Relaxed point defects in BiNb3O16Na12 (R3m)

Each is one defect in a periodic cell, named by the atoms that it adds and removes. Nearby atoms may have rearranged, and its site needn't be the most stable one. Unless it was free, the lattice is the bulk crystal's, which may come from another functional.

One O vacancy (Bi4Na48Nb12O63), relaxed in r2SCAN:
127
Lattice="6.505 -11.267 0 -13.0101 0 0 26.0201 -15.0227 -10.7435" pbc="T T T"
O 21.013 -25.436 -10.364
O 26.03 -16.747 -10.364
O 19.556 -22.877 -10.226
O 18.014 -19.653 -10.23
O 21.032 -19.654 -10.233
O 19.522 -17.041 -10.23
O 23.085 -16.764 -10.226
O 15.919 -16.702 -10.182
O 11.716 -14.276 -10.084
O 24.493 -25.05 -9.866
O 15.995 -22.623 -9.853
O 23.061 -22.606 -9.853
O 27.436 -19.953 -9.866
O 24.603 -19.936 -9.853
O 21.085 -13.808 -9.853
O 26.019 -22.533 -9.689
Nb 24.294 -23.527 -8.797
Nb 27.769 -23.544 -8.793
Na 19.521 -20.707 -8.785
Na 16.348 -20.619 -8.771
Na 22.683 -20.607 -8.769
Nb 26.017 -20.543 -8.797
Na 14.62 -17.937 -8.828
Na 17.869 -17.828 -8.769
Na 21.188 -17.819 -8.785
Na 19.526 -15.115 -8.771
Na 16.339 -14.959 -8.828
Na 11.32 -17.877 -8.674
Na 9.751 -15.059 -8.679
Na 11.412 -12.182 -8.679
Na 14.637 -12.132 -8.674
Bi 13.036 -15.038 -8.54
O 13.027 -19.1 -7.564
O 16.55 -12.999 -7.564
O 14.403 -21.729 -7.5
O 24.625 -21.728 -7.498
O 9.459 -12.973 -7.544
O 19.514 -12.876 -7.5
O 11.464 -15.927 -7.443
O 13.02 -13.232 -7.443
O 17.957 -21.307 -7.181
O 9.475 -18.859 -7.172
O 16.536 -18.84 -7.163
O 18.079 -16.168 -7.163
O 20.925 -16.165 -7.181
O 14.565 -10.043 -7.172
O 19.507 -18.774 -7.012
Nb 17.785 -19.787 -6.112
Nb 21.246 -19.778 -6.11
Na 9.815 -16.858 -6.056
Nb 19.524 -16.776 -6.112
Na 11.361 -14.071 -6.051
Na 13.002 -11.338 -6.056
Na 12.874 -17.052 -6.031
Na 4.857 -14.113 -6.016
Na 8.191 -14.126 -6.001
Na 14.7 -13.89 -6.031
Na 3.224 -11.261 -6.005
Bi 6.515 -11.273 -5.97
Na 9.824 -11.298 -6.001
Na 4.859 -8.429 -6.005
Na 8.146 -8.416 -6.016
Na 16.361 -16.957 -5.888
O 6.506 -15.373 -4.869
O 5.002 -12.14 -4.865
O 8.021 -12.142 -4.866
O 6.51 -9.529 -4.865
O 2.941 -9.209 -4.864
O 10.061 -9.215 -4.869
O 7.888 -17.968 -4.822
O 18.122 -17.974 -4.804
O 12.999 -9.114 -4.822
O 14.545 -17.54 -4.547
O 10.037 -15.109 -4.461
O 15.958 -15.094 -4.547
O 11.598 -12.404 -4.461
O 1.427 -12.374 -4.437
O 4.924 -6.316 -4.437
O 13.011 -15.023 -4.337
Nb 14.719 -16.009 -3.459
Na 6.517 -13.18 -3.404
Na 3.343 -13.089 -3.371
Na 9.682 -13.101 -3.398
Nb 0.001 -13.003 -3.394
Na 8.167 -10.321 -3.404
Na 6.501 -7.618 -3.371
Nb 4.756 -4.767 -3.394
Na 4.875 -15.874 -3.297
Na -1.689 -10.369 -3.299
Na 1.713 -10.364 -3.286
Na 4.922 -10.353 -3.338
Na 3.327 -7.568 -3.286
Na 9.68 -7.552 -3.297
Bi 0.001 -7.512 -3.284
Na 1.63 -4.619 -3.299
O -1.504 -8.381 -2.171
O 1.509 -8.383 -2.171
O 0.001 -5.773 -2.171
O -3.573 -5.449 -2.225
O 1.395 -14.223 -2.139
O 11.628 -14.225 -2.118
O 0.004 -11.608 -2.149
O 3.55 -5.466 -2.149
O 6.51 -5.363 -2.139
O 8.107 -13.81 -1.843
O 3.59 -11.363 -1.759
O 9.509 -11.383 -1.843
O 5.131 -8.695 -1.759
O 7.947 -8.611 -1.842
O -1.579 -2.577 -1.842
O 6.526 -11.279 -1.677
Nb 8.22 -12.257 -0.768
Na -3.168 -9.36 -0.736
Na 0.018 -9.435 -0.726
Na 3.239 -9.382 -0.677
Nb -6.408 -9.28 -0.71
Na -4.823 -6.599 -0.65
Na -1.633 -6.568 -0.715
Na 1.675 -6.565 -0.726
Na -3.201 -3.79 -0.65
Na 0.017 -3.843 -0.736
Nb -1.672 -1.077 -0.71
Na -8.152 -6.642 -0.621
Na -9.798 -3.757 -0.637
Bi -6.496 -3.761 -0.597
Na -8.151 -0.904 -0.637
Na -4.829 -0.886 -0.621
